Relaxed structures from a DFT study of these cases:
- bulk polar (Pca21) ZrO2; stress-free
- bulk tetragonal WSi2; stress-free
- a shorted capacitor of polar (Pca21) ZrO2 (001) between WSi2(110) electrodes; 8 cation planes thick, tetragonal WSi2 strained to fit the film, abrupt single-domain model

They can include metastable forms, forms that only their symmetry keeps from distorting, and reference structures, such as a clean host or a free molecule. Many lattices were held, and may come from another functional. Learned potentials proposed many of the starting structures, and made any amorphous part.

A periodic stack of film and electrode (96 O, 50 Si, 25 W and 48 Zr atoms), relaxed in r2SCAN+rVV10 with its third lattice vector free:
219
Lattice="5.2694 5.0591 0 -5.2694 10.1181 0 -1.5689 0.1988 32.9066" pbc="T T T"
Zr 5.054 5.048 0.014
Zr -2.867 7.726 0.018
Zr -0.128 4.917 0.051
Zr -0.211 9.97 0.064
Zr 2.449 2.567 0.197
O 0.69 1.627 0.633
O -1.905 6.023 0.613
O 3.356 6.049 0.566
O 0.775 6.683 0.618
O 0.714 11.688 0.693
O -1.882 11.049 0.899
O -3.897 9.107 1.223
O -1.252 13.766 1.157
O -1.271 3.597 1.275
O -1.252 8.61 1.265
O 1.398 9.086 1.256
O 1.339 3.981 1.389
Zr -2.48 5.013 2.548
Zr 2.772 5.027 2.546
Zr 0.185 7.655 2.527
Zr 0.135 12.71 2.529
Zr 0.123 2.658 2.637
Zr -2.478 10.025 2.614
O -0.679 5.944 3.175
O 4.567 5.949 3.169
O -3.336 6.728 3.183
O 1.95 6.716 3.218
O -3.362 11.77 3.202
O -0.693 11.024 3.273
O -1.438 13.718 3.743
O -1.413 3.611 3.816
O -1.396 8.634 3.812
O -4.075 9.043 3.788
O 1.232 9.071 3.793
O 1.225 4.028 3.855
Zr 2.455 2.631 5.1
Zr -0.178 4.99 5.128
Zr -2.824 7.687 5.107
Zr 2.449 7.704 5.119
Zr -0.18 10.024 5.117
Zr -0.189 15.095 5.086
O 0.65 1.664 5.701
O -1.981 5.945 5.711
O 3.291 5.949 5.71
O 0.662 6.727 5.731
O -1.984 10.997 5.721
O 0.667 11.767 5.738
O -3.9 9.079 6.335
O -1.258 13.708 6.321
O -1.261 3.596 6.353
O 1.376 4.007 6.362
O -1.265 8.642 6.357
O 1.375 9.074 6.358
Zr 0.152 2.629 7.643
Zr -2.483 4.982 7.649
Zr 2.786 4.983 7.635
Zr -2.484 10.03 7.639
Zr 0.154 12.74 7.633
Zr 0.153 7.689 7.653
O -0.682 0.875 8.232
O -0.677 5.933 8.23
O -3.316 6.73 8.243
O 1.956 6.729 8.245
O -0.686 10.993 8.239
O -3.321 11.782 8.241
O -1.399 3.588 8.889
O 1.233 4.018 8.888
O -1.402 8.646 8.895
O -4.036 9.071 8.877
O 1.237 9.079 8.894
O -1.406 13.705 8.874
Zr -0.184 4.986 10.172
Zr -2.825 7.687 10.183
Zr 2.451 7.697 10.182
Zr -5.452 10.028 10.158
Zr -0.186 10.035 10.174
Zr -2.823 12.743 10.163
O 0.627 1.684 10.739
O -1.998 5.919 10.724
O 0.641 6.756 10.736
O 0.622 11.812 10.73
O 3.283 5.927 10.755
O -1.998 10.984 10.753
O -1.278 3.595 11.424
O 1.362 4.018 11.42
O -1.268 8.643 11.429
O -3.912 9.1 11.418
O 1.367 9.098 11.438
O -1.272 13.704 11.42
Zr 0.138 2.622 12.67
Zr -2.458 5.011 12.713
Zr 2.795 4.973 12.676
Zr 0.175 7.699 12.7
Zr -2.462 10.028 12.694
Zr 0.163 12.729 12.684
O -3.233 6.84 13.104
O -0.604 5.887 13.171
O 2.033 6.791 13.176
O -0.646 10.953 13.212
O -3.301 11.826 13.195
O -0.656 0.833 13.276
O -1.342 3.566 13.958
O 1.249 4.026 13.975
O -1.347 8.638 13.962
O -4.006 9.099 13.969
O 1.271 9.123 13.987
O -1.394 13.672 13.957
Zr 2.456 7.69 15.131
Zr -2.874 12.672 15.127
Zr -0.215 5.003 15.213
Zr -2.805 7.68 15.152
Zr -5.485 9.937 15.208
Zr -0.202 10.049 15.254
O -2.137 5.78 15.391
O 0.619 6.836 15.481
O -2.137 10.842 15.542
O 0.602 11.907 15.454
O 0.56 1.626 15.671
O 3.187 5.83 15.695
O -1.387 3.449 16.531
O 1.245 3.875 16.53
O -1.327 8.52 16.502
O -1.398 13.534 16.522
O 1.338 9.017 16.604
O -3.966 9.089 16.584
O -0.498 5.69 17.401
Zr 2.667 4.909 17.545
O -0.504 10.754 17.466
Zr 0.059 2.409 17.599
Zr -2.393 4.991 17.587
Zr 0.161 7.548 17.602
Zr -2.401 10.044 17.649
Zr 0.15 12.612 17.565
O -3.068 6.947 17.812
O -0.605 0.435 17.935
O 2.028 6.711 18.14
O -3.361 11.805 18.109
Si -2.833 7.146 19.571
Si -5.88 10.217 19.67
Si 0.377 4.156 20.124
W 2.152 5.864 20.295
W -4.055 11.904 20.298
Si -1.286 2.433 20.38
W -2.086 4.794 20.436
Si -0.33 6.482 20.422
Si 1.382 8.241 20.385
W -1.022 8.819 20.38
Si -3.409 9.487 20.427
Si 0.798 10.609 20.411
Si -1.632 11.202 20.409
W 0.065 12.954 20.432
Si -2.302 13.651 20.366
Si -5.028 11.031 22.543
W -0.462 3.277 22.623
Si 1.295 4.966 22.574
Si -1.215 5.654 22.646
Si 3.03 6.654 22.598
Si -1.887 7.993 22.591
Si -4.351 8.683 22.64
Si -3.296 12.74 22.599
Si -2.925 3.957 22.659
W -3.65 6.313 22.744
W 0.578 7.322 22.674
Si -0.141 9.691 22.669
W -2.579 10.379 22.667
Si -0.801 12.063 22.669
W -1.541 14.429 22.675
Si -1.343 2.437 24.926
Si 0.393 4.135 24.923
W 2.147 5.819 24.931
Si -3.447 9.521 24.938
Si -5.926 10.213 24.932
W -4.158 11.89 24.919
Si -2.394 13.572 24.895
W -2.061 4.8 24.975
Si -0.297 6.482 24.963
Si -2.767 7.173 24.986
Si 1.444 8.176 24.973
W -1.001 8.844 24.985
Si 0.76 10.533 24.972
Si -1.71 11.218 24.993
W 0.059 12.903 24.976
W -0.508 3.283 27.198
Si 1.3 4.929 27.25
Si 3.015 6.647 27.248
W -2.565 10.378 27.242
Si -4.995 11.058 27.201
Si -3.299 12.764 27.232
W -1.506 14.432 27.17
Si -2.938 3.953 27.289
Si -1.2 5.632 27.302
W -3.641 6.33 27.292
W 0.567 7.311 27.276
Si -1.879 8.016 27.329
Si -4.341 8.708 27.321
Si -0.134 9.685 27.303
Si -0.82 12.085 27.297
Si -5.81 10.289 29.366
Si -1.339 2.438 29.521
W 2.212 5.581 29.511
Si -0.28 6.386 29.534
Si -1.753 11.213 29.468
W -4.133 12.097 29.49
W -2.197 4.8 29.596
Si -2.842 7.235 29.608
W -5.252 7.89 29.568
Si 1.489 7.97 29.567
W -0.925 8.812 29.641
Si 0.722 10.62 29.553
Si -3.439 9.64 30.083
Si 0.156 4.184 30.25
Si -2.166 13.649 30.589
O -3.143 12.582 31.471
O -2.904 4.075 31.631
O -0.777 13.76 31.634
O -0.616 9.046 31.694
O -3.422 9.424 31.782
O 0.014 4.272 31.914
Zr 0.918 8.055 32.821
